Relaxed point defects in Ti5Al2C3 (R-3m)

Each is one defect in a periodic cell, named by the atoms that it adds and removes. Nearby atoms may have rearranged, and its site needn't be the most stable one. Unless it was free, the lattice is the bulk crystal's, which may come from another functional.

Fe in place of one C atom (Al18C26FeTi45), relaxed in r2SCAN:
90
Lattice="-3.0635 3.5374 16.1781 -7.6588 -4.4218 16.1781 -1.5318 -0.8844 32.3563" pbc="T T T"
Ti -3.07 -1.772 6.922
Ti -1.531 0.895 6.921
C -1.531 -0.884 8.057
Al -3.056 -1.764 11.496
Al -1.525 0.878 11.502
Ti -4.595 -2.653 13.766
Ti -3.059 -0.003 13.785
C -4.595 -0.883 14.847
C -6.127 -3.538 14.851
C -1.524 -0.88 14.895
C -3.052 1.765 14.867
Ti -6.114 -1.776 16.128
Ti -3.08 -1.778 16.123
Ti -1.565 0.902 16.176
C -4.596 -2.653 17.435
C -3.093 0.014 17.418
Ti -6.133 -3.541 18.514
Ti -4.601 -0.878 18.508
Ti -3.062 1.768 18.525
Ti -1.819 -1.05 18.606
Al -7.634 -4.408 20.809
Al -4.592 0.858 20.808
Al -6.068 -1.806 20.894
Al -3.14 -1.813 20.902
Ti -6.123 -3.535 23.134
Ti -7.658 -0.883 23.12
Ti -4.595 -0.886 23.135
Ti -1.531 -0.884 23.121
Ti -3.054 1.765 23.099
C -7.661 -2.652 24.26
C -4.595 -2.653 24.284
C -6.128 0.003 24.262
C -3.061 0.003 24.261
Ti -7.664 -4.425 25.397
Ti -6.13 -1.766 25.414
Ti -3.059 -1.766 25.414
Ti -4.594 0.892 25.4
Al -6.14 -3.545 27.683
Al -7.663 -0.887 27.677
Al -4.594 -0.878 27.681
Al -1.528 -0.882 27.683
Al -3.065 1.778 27.681
Ti -7.658 -4.422 30.001
Ti -9.183 -1.768 29.964
Ti -6.132 -1.767 29.961
Ti -3.06 -1.767 29.962
Ti -4.596 0.89 29.963
C -4.603 -2.658 31.04
C -6.126 0 31.025
C -3.061 0.012 31.045
C -7.658 -2.662 31.07
Ti -6.091 -3.517 32.346
Ti -7.659 -0.87 32.306
Ti -4.585 -0.888 32.32
Ti -1.535 -0.886 32.325
Ti -3.065 1.731 32.354
C -9.206 -1.757 33.606
C -6.099 -1.757 33.594
C -3.06 -1.767 33.625
C -4.598 0.851 33.596
Ti -4.589 -2.65 34.703
Ti -6.124 -0.008 34.686
Ti -3.063 0.002 34.704
Ti -7.643 -2.358 34.783
Fe -7.71 -4.451 34.915
Al -9.156 -3.554 36.991
Al -6.156 -3.554 36.986
Al -4.616 -0.868 36.986
Al -7.662 -0.815 37.073
Ti -7.657 -2.653 39.299
Ti -6.129 0.001 39.313
C -7.658 -4.422 40.445
C -9.191 -1.771 40.439
C -6.125 -1.771 40.44
C -4.592 0.885 40.439
Ti -9.191 -3.536 41.585
Ti -6.125 -3.536 41.586
Ti -7.658 -0.888 41.593
Ti -4.588 -0.887 41.578
Al -7.663 -2.655 43.856
Al -6.12 -0.002 43.859
Ti -9.186 -3.531 46.142
Ti -7.66 -0.89 46.139
C -9.197 -1.764 47.248
Ti -6.125 0.01 48.499
C -9.188 -3.557 49.785
C -7.635 -0.866 49.772
Ti -8.927 -1.903 50.961
Al -10.72 -2.614 53.169
Ti -10.722 -2.655 57.763
